Relaxed structures: P63mc MgTe(11-20) on Cmc21 Gd3GaO6(110)

2 cells of MgTe(11-20) on 3 of Gd3GaO6(110), with [0001] along [1-10]; the film is strained by +3.6% and −4.0% in the plane and −0.1% along its normal. The learned potential PET-MAD placed the film on the substrate, for up to three pairs of terminations. DFT then relaxed up to 6 Å on each side of the interface, with the rest of the substrate held and the rest of the film rigid, and the same atoms of each slab alone.

The interface (18 Ga, 54 Gd, 32 Mg, 108 O and 32 Te atoms), relaxed in r2SCAN+rVV10:
244
Lattice="0 7.1407 0 -16.3453 0 0 0 0 51.2" pbc="T T F"
O -15.165 6.855 6.713
O -9.717 6.855 6.713
O -4.268 6.855 6.713
O -15.041 2.862 6.964
O -9.593 2.862 6.964
O -4.144 2.862 6.964
Gd -15.886 4.82 6.991
Gd -10.438 4.82 6.991
Gd -4.989 4.82 6.991
Ga -15.855 1.279 7.445
Ga -10.406 1.279 7.445
Ga -4.958 1.279 7.445
O -12.2 1.398 7.764
O -6.751 1.398 7.764
O -1.303 1.398 7.764
O -12.133 4.799 8.234
O -6.684 4.799 8.234
O -1.236 4.799 8.234
Gd -13.396 6.745 8.339
Gd -7.948 6.745 8.339
Gd -2.499 6.745 8.339
O -14.791 4.996 8.799
O -9.342 4.996 8.799
O -3.894 4.996 8.799
Gd -13.578 3.044 8.87
Gd -8.13 3.044 8.87
Gd -2.681 3.044 8.87
O -14.881 1.11 9.115
O -9.433 1.11 9.115
O -3.984 1.11 9.115
O -12.191 6.877 10.221
O -6.743 6.877 10.221
O -1.294 6.877 10.221
Gd -16.337 4.856 10.401
Gd -10.889 4.856 10.401
Gd -5.44 4.856 10.401
O -12.125 2.964 10.604
O -6.676 2.964 10.604
O -1.228 2.964 10.604
O -14.854 3.222 10.891
O -9.405 3.222 10.891
O -3.957 3.222 10.891
Gd -16.086 1.367 11.003
Gd -10.637 1.367 11.003
Gd -5.189 1.367 11.003
O -15.034 6.468 11.612
O -9.585 6.468 11.612
O -4.137 6.468 11.612
Ga -13.208 6.652 11.75
Ga -7.759 6.652 11.75
Ga -2.311 6.652 11.75
O -12.249 5.167 12.361
O -6.8 5.167 12.361
O -1.352 5.167 12.361
Gd -13.377 3.183 12.482
Gd -7.929 3.183 12.482
Gd -2.481 3.183 12.482
O -12.453 0.855 12.822
O -7.005 0.855 12.822
O -1.556 0.855 12.822
O -15.178 1.53 13.36
O -9.729 1.53 13.36
O -4.281 1.53 13.36
Gd -16.102 6.341 13.7
Gd -10.653 6.341 13.7
Gd -5.205 6.341 13.7
O -14.973 4.358 13.821
O -9.524 4.358 13.821
O -4.076 4.358 13.821
Ga -15.932 2.873 14.432
Ga -10.483 2.873 14.432
Ga -5.035 2.873 14.432
O -12.303 3.081 14.598
O -6.854 3.081 14.598
O -1.406 3.081 14.598
Gd -13.377 1.04 15.168
Gd -7.929 1.04 15.168
Gd -2.481 1.04 15.168
O -12.136 6.309 15.35
O -6.688 6.309 15.35
O -1.239 6.309 15.35
O -14.86 6.579 15.566
O -9.412 6.579 15.566
O -3.963 6.579 15.566
Gd -13.629 4.657 15.856
Gd -8.181 4.657 15.856
Gd -2.732 4.657 15.856
O -14.973 2.607 16.016
O -9.524 2.607 16.016
O -4.076 2.607 16.016
O -12.249 1.363 17.129
O -6.8 1.363 17.129
O -1.352 1.363 17.129
Gd -10.905 6.453 17.289
Gd -5.457 6.453 17.289
Gd -0.008 6.453 17.289
O -12.136 4.531 17.578
O -6.688 4.531 17.578
O -1.239 4.531 17.578
O -14.86 4.802 17.794
O -9.412 4.802 17.794
O -3.963 4.802 17.794
Gd -16.102 2.929 17.976
Gd -10.653 2.929 17.976
Gd -5.205 2.929 17.976
O -15.027 0.888 18.546
O -9.579 0.888 18.546
O -4.13 0.888 18.546
Ga -13.208 1.097 18.713
Ga -7.759 1.097 18.713
Ga -2.311 1.097 18.713
O -12.249 6.752 19.323
O -6.8 6.752 19.323
O -1.352 6.752 19.323
Gd -13.377 4.769 19.444
Gd -7.929 4.769 19.444
Gd -2.481 4.769 19.444
O -12.453 2.44 19.784
O -7.005 2.44 19.784
O -1.556 2.44 19.784
O -15.178 3.115 20.323
O -9.729 3.115 20.323
O -4.281 3.115 20.323
Gd -16.102 0.786 20.663
Gd -10.653 0.786 20.663
Gd -5.205 0.786 20.663
O -14.973 5.944 20.784
O -9.524 5.944 20.784
O -4.076 5.944 20.784
Ga -10.499 4.464 21.342
Ga -15.945 4.461 21.378
Ga -5.028 4.467 21.358
O -1.411 4.678 21.536
O -12.304 4.643 21.563
O -6.834 4.665 21.585
Gd -13.397 2.591 22.149
Gd -7.932 2.624 22.142
Gd -2.47 2.622 22.141
O -12.178 0.686 22.258
O -1.228 0.768 22.338
O -6.667 0.791 22.371
O -9.421 1.022 22.52
O -14.871 0.981 22.552
O -3.979 1.028 22.565
Gd -13.673 6.199 22.827
Gd -8.176 6.268 22.808
Gd -2.704 6.265 22.83
O -9.463 4.185 22.868
O -4.08 4.222 22.939
O -15.001 4.216 22.961
O -12.242 2.834 24.06
O -1.324 3.027 24.05
Gd -10.992 0.801 24.231
Gd -16.311 0.91 24.347
O -6.954 2.98 24.273
Gd -5.464 0.949 24.357
O -12.122 5.938 24.46
O -1.2 6.076 24.526
O -6.739 6.152 24.6
O -9.463 6.332 24.709
Gd -10.58 4.333 24.756
Gd -5.246 4.468 24.808
O -3.976 6.379 24.798
Gd -16.098 4.408 24.952
O -14.792 6.316 24.964
O -4.165 2.579 25.401
O -9.762 2.195 25.471
O -14.902 2.543 25.454
Ga -2.371 2.744 25.604
Ga -13.109 2.609 25.748
Ga -8.007 2.658 25.801
O -1.561 1.164 25.945
O -12.361 1.009 26.266
Gd -2.463 6.386 26.341
Gd -13.129 6.143 26.365
Gd -8.095 6.289 26.359
O -6.917 1.299 26.465
O -12.041 3.954 26.613
O -8.813 4.189 26.603
O -1.739 4.19 26.649
Mg -10.411 2.972 27.372
Te -5.426 5.394 27.977
Mg -6.486 0.99 28.359
Mg -1.334 3.727 28.499
Te -15.032 4.641 28.473
Te -9.312 0.827 28.743
Te -1.621 1.043 28.933
Mg -15.668 7.027 29.601
Te -10.835 4.448 30.446
Mg -5.318 4.25 30.625
Te -13.508 1.065 30.75
Mg -13.493 3.859 30.732
Mg -10.847 0.028 30.843
Te -5.449 1.452 30.878
Te -2.582 4.743 30.856
Mg -2.913 0.352 31.184
Mg -9.586 3.951 32.904
Te -14.93 4.691 32.994
Te -6.835 4.794 32.962
Mg -14.865 0.32 33.092
Mg -6.898 0.428 33.06
Te -9.573 1.158 33.065
Mg -1.271 3.907 33.125
Te -1.19 1.147 33.2
Mg -10.883 0.356 35.336
Mg -2.711 0.356 35.336
Te -13.573 1.163 35.336
Te -5.401 1.163 35.336
Mg -13.595 3.925 35.335
Mg -5.422 3.925 35.335
Te -10.911 4.735 35.336
Te -2.738 4.735 35.336
Mg -14.97 0.356 37.611
Mg -6.797 0.356 37.611
Te -9.487 1.163 37.611
Te -1.314 1.163 37.611
Mg -9.509 3.925 37.611
Mg -1.336 3.925 37.611
Te -14.997 4.735 37.611
Te -6.824 4.735 37.611
Mg -10.883 0.356 39.886
Mg -2.711 0.356 39.886
Te -13.573 1.163 39.886
Te -5.401 1.163 39.886
Mg -13.595 3.925 39.886
Mg -5.422 3.925 39.886
Te -10.911 4.735 39.886
Te -2.738 4.735 39.886
Mg -14.943 0.391 42.234
Mg -6.77 0.391 42.234
Te -9.492 1.169 42.153
Te -1.32 1.169 42.153
Mg -9.538 3.96 42.232
Mg -1.365 3.96 42.232
Te -14.988 4.742 42.154
Te -6.815 4.742 42.154
Mg -11.342 0.052 43.883
Mg -3.17 0.052 43.883
Mg -13.136 3.624 43.878
Mg -4.964 3.624 43.878
Te -13.737 1.093 44.617
Te -5.564 1.093 44.617
Te -10.743 4.661 44.614
Te -2.571 4.661 44.614

The strained slab of P63mc MgTe(11-20) alone (32 Mg and 32 Te atoms), relaxed in r2SCAN+rVV10:
64
Lattice="0 7.1407 0 -16.3453 0 0 0 0 30.24" pbc="T T F"
Te -9.656 1.061 6.977
Te -1.483 1.061 6.977
Te -14.842 4.63 6.975
Te -6.669 4.63 6.975
Mg -15.444 0.013 7.726
Mg -7.271 0.013 7.726
Mg -9.053 3.586 7.734
Mg -0.88 3.586 7.734
Mg -10.882 0.354 9.345
Mg -2.709 0.354 9.345
Mg -13.619 3.922 9.343
Mg -5.447 3.922 9.343
Te -13.599 1.135 9.461
Te -5.426 1.135 9.461
Te -10.902 4.708 9.461
Te -2.73 4.708 9.461
Mg -14.991 0.336 11.743
Mg -6.819 0.336 11.743
Te -9.507 1.136 11.686
Te -1.334 1.136 11.686
Mg -9.514 3.907 11.747
Mg -1.341 3.907 11.747
Te -14.997 4.706 11.682
Te -6.824 4.706 11.682
Mg -10.897 0.357 13.985
Mg -2.725 0.357 13.985
Te -13.587 1.165 13.985
Te -5.415 1.165 13.985
Mg -13.609 3.927 13.984
Mg -5.436 3.927 13.984
Te -10.924 4.737 13.984
Te -2.752 4.737 13.984
Mg -14.984 0.357 16.26
Mg -6.811 0.357 16.26
Te -9.501 1.165 16.26
Te -1.328 1.165 16.26
Mg -9.523 3.927 16.259
Mg -1.35 3.927 16.259
Te -15.011 4.737 16.259
Te -6.838 4.737 16.259
Mg -10.897 0.357 18.535
Mg -2.725 0.357 18.535
Te -13.587 1.165 18.535
Te -5.415 1.165 18.535
Mg -13.609 3.927 18.534
Mg -5.436 3.927 18.534
Te -10.924 4.737 18.534
Te -2.752 4.737 18.534
Te -9.506 1.171 20.801
Te -1.334 1.171 20.801
Te -15.002 4.744 20.802
Te -6.829 4.744 20.802
Mg -14.956 0.393 20.883
Mg -6.784 0.393 20.883
Mg -9.552 3.962 20.881
Mg -1.379 3.962 20.881
Mg -11.356 0.054 22.532
Mg -3.184 0.054 22.532
Mg -13.15 3.626 22.527
Mg -4.978 3.626 22.527
Te -13.751 1.095 23.265
Te -5.578 1.095 23.265
Te -10.757 4.663 23.262
Te -2.585 4.663 23.262
